Relaxed structures from a DFT study of AlCl3 adsorbed on α-cristobalite SiO2(101) with 4.9 Si-H per nm²

They can include metastable forms and reference structures, such as a clean host or a free molecule. Learned potentials proposed many of the starting structures, and made any amorphous part.

A slab (AlCl3H16O56Si32), relaxed in r2SCAN+rVV10 with the first 40 atoms held:
108
Lattice="12.8567 0 0 -2.0524 12.6918 0 0 0 29" pbc="T T F"
H 7.08 2.814 5
H 3.353 5.987 5
H -0.375 9.16 5
H 8.755 12.333 5
H 1.73 0.184 5.474
H 10.859 3.357 5.474
H 7.132 6.53 5.474
H 3.405 9.703 5.474
O 5.86 1.102 6.332
O 2.133 4.275 6.332
O 11.262 7.448 6.332
O 7.535 10.621 6.332
Si 6.589 2.542 6.355
Si 2.862 5.715 6.355
Si -0.866 8.888 6.355
Si 8.264 12.061 6.355
Si 2.254 0.294 6.843
O 9.267 0.518 6.773
Si 11.383 3.467 6.843
O 5.539 3.691 6.773
Si 7.656 6.64 6.843
O 1.812 6.864 6.773
Si 3.929 9.813 6.843
O 10.941 10.037 6.773
O 0 2.816 6.898
O 9.129 5.989 6.898
O 5.402 9.162 6.898
O 1.675 12.335 6.898
Si 5.232 0.017 7.345
O 2.383 1.84 7.29
Si 1.505 3.19 7.345
O 11.512 5.013 7.29
Si 10.634 6.363 7.345
O 7.785 8.186 7.29
Si 6.907 9.536 7.345
O 4.058 11.358 7.29
O 7.806 2.577 7.414
O 4.078 5.75 7.414
O 0.351 8.923 7.414
O 9.48 12.096 7.414
Si 9.105 1.719 7.845
Si 5.377 4.892 7.845
Si 1.649 8.063 7.842
Si 10.777 11.239 7.841
O 10.408 2.673 7.864
O 6.68 5.846 7.864
O 2.949 9.024 7.867
O -0.771 12.188 7.866
O 5.264 0.635 8.84
O 1.534 3.818 8.835
O 10.668 6.992 8.834
O 6.94 10.164 8.835
O 8.907 1.121 9.329
O 5.176 4.294 9.328
O 1.45 7.463 9.325
O 10.559 10.649 9.325
Si 4.722 0.38 10.335
O 0.256 2.092 10.327
Si 0.984 3.536 10.326
O 9.375 5.273 10.322
Si 10.116 6.708 10.324
O 5.631 8.448 10.309
Si 6.38 9.88 10.322
O 1.912 11.632 10.342
O -0.072 4.679 10.749
O 9.069 7.862 10.743
O 5.338 11.04 10.74
Si 9.524 1.272 10.816
O 3.673 1.526 10.754
Si 5.796 4.446 10.814
Si 2.066 7.581 10.814
Si -1.699 10.798 10.814
O 10.993 0.607 10.887
O 7.263 3.775 10.88
O 3.541 6.945 10.886
O -0.223 10.121 10.854
O 9.67 2.824 11.243
O 5.95 5.999 11.234
O 2.191 9.15 11.234
Si 1.287 10.47 11.246
Si 12.497 0.997 11.349
Si 8.768 4.166 11.338
Si 5.049 7.34 11.339
O -1.514 12.34 11.254
O 5.921 0.388 11.41
O 2.198 3.581 11.391
O 11.328 6.744 11.392
O 7.58 9.9 11.403
O 8.538 0.503 11.833
Si 3.505 2.73 11.839
O 4.811 3.684 11.837
Si -0.232 5.879 11.837
O 1.09 6.814 11.83
Si 8.893 9.053 11.835
O 10.184 10.029 11.831
Si 5.188 12.231 11.838
H 12.529 1.511 12.725
H 8.796 4.68 12.715
H 5.085 7.855 12.714
H 1.315 11.013 12.657
H 3.316 2.199 13.189
H -0.423 5.349 13.189
H 8.718 8.517 13.187
H 5.012 11.699 13.189
Cl -0.37 8.995 14.189
Al 1.164 10.392 14.432
Cl 3.104 9.668 14.684
Cl 0.683 12.291 15.151

A slab (H16O56Si32), relaxed in r2SCAN+rVV10 with the first 40 atoms held:
104
Lattice="12.8567 0 0 -2.0524 12.6918 0 0 0 25" pbc="T T F"
H 7.08 2.814 5
H 3.353 5.987 5
H -0.375 9.16 5
H 8.755 12.333 5
H 1.73 0.184 5.474
H 10.859 3.357 5.474
H 7.132 6.53 5.474
H 3.405 9.703 5.474
O 5.86 1.102 6.332
O 2.133 4.275 6.332
O 11.262 7.448 6.332
O 7.535 10.621 6.332
Si 6.589 2.542 6.355
Si 2.862 5.715 6.355
Si -0.866 8.888 6.355
Si 8.264 12.061 6.355
Si 2.254 0.294 6.843
O 9.267 0.518 6.773
Si 11.383 3.467 6.843
O 5.539 3.691 6.773
Si 7.656 6.64 6.843
O 1.812 6.864 6.773
Si 3.929 9.813 6.843
O 10.941 10.037 6.773
O 0 2.816 6.898
O 9.129 5.989 6.898
O 5.402 9.162 6.898
O 1.675 12.335 6.898
Si 5.232 0.017 7.345
O 2.383 1.84 7.29
Si 1.505 3.19 7.345
O 11.512 5.013 7.29
Si 10.634 6.363 7.345
O 7.785 8.186 7.29
Si 6.907 9.536 7.345
O 4.058 11.358 7.29
O 7.806 2.577 7.414
O 4.078 5.75 7.414
O 0.351 8.923 7.414
O 9.48 12.096 7.414
Si 9.104 1.719 7.844
Si 5.376 4.892 7.844
Si 1.649 8.065 7.844
Si 10.778 11.238 7.844
O 10.408 2.673 7.865
O 6.68 5.846 7.865
O 2.953 9.019 7.865
O -0.774 12.192 7.865
O 5.268 0.645 8.834
O 1.539 3.818 8.834
O 10.668 6.991 8.834
O 6.941 10.165 8.834
O 8.899 1.125 9.328
O 5.171 4.297 9.328
O 1.444 7.47 9.328
O 10.573 10.643 9.328
Si 4.701 0.372 10.318
O 0.219 2.115 10.318
Si 0.973 3.545 10.319
O 9.351 5.286 10.317
Si 10.103 6.717 10.319
O 5.624 8.459 10.316
Si 6.376 9.89 10.318
O 1.896 11.633 10.315
O 3.662 1.537 10.725
O -0.066 4.71 10.728
O 9.063 7.882 10.727
O 5.335 11.054 10.728
Si 9.506 1.281 10.817
Si 5.779 4.454 10.816
Si 2.053 7.628 10.816
Si -1.675 10.8 10.816
O 10.973 0.612 10.897
O 7.246 3.784 10.893
O 3.519 6.959 10.896
O -0.208 10.131 10.894
O 9.655 2.835 11.24
O 5.929 6.008 11.238
O 2.202 9.182 11.237
O -1.526 12.354 11.238
Si 12.482 1.004 11.337
Si 8.754 4.177 11.336
Si 5.028 7.351 11.336
Si 1.301 10.524 11.335
O 5.902 0.4 11.4
O 2.175 3.572 11.4
O 11.304 6.745 11.4
O 7.577 9.919 11.399
O 8.515 0.52 11.837
Si 3.492 2.725 11.82
O 4.788 3.694 11.836
Si -0.235 5.899 11.821
O 1.061 6.868 11.836
Si 8.894 9.072 11.821
O 10.191 10.039 11.836
Si 5.166 12.244 11.821
H 12.522 1.518 12.715
H 8.792 4.692 12.713
H 5.069 7.865 12.713
H 1.341 11.038 12.712
H 3.314 2.179 13.169
H -0.414 5.355 13.171
H 8.715 8.528 13.17
H 4.987 11.7 13.171
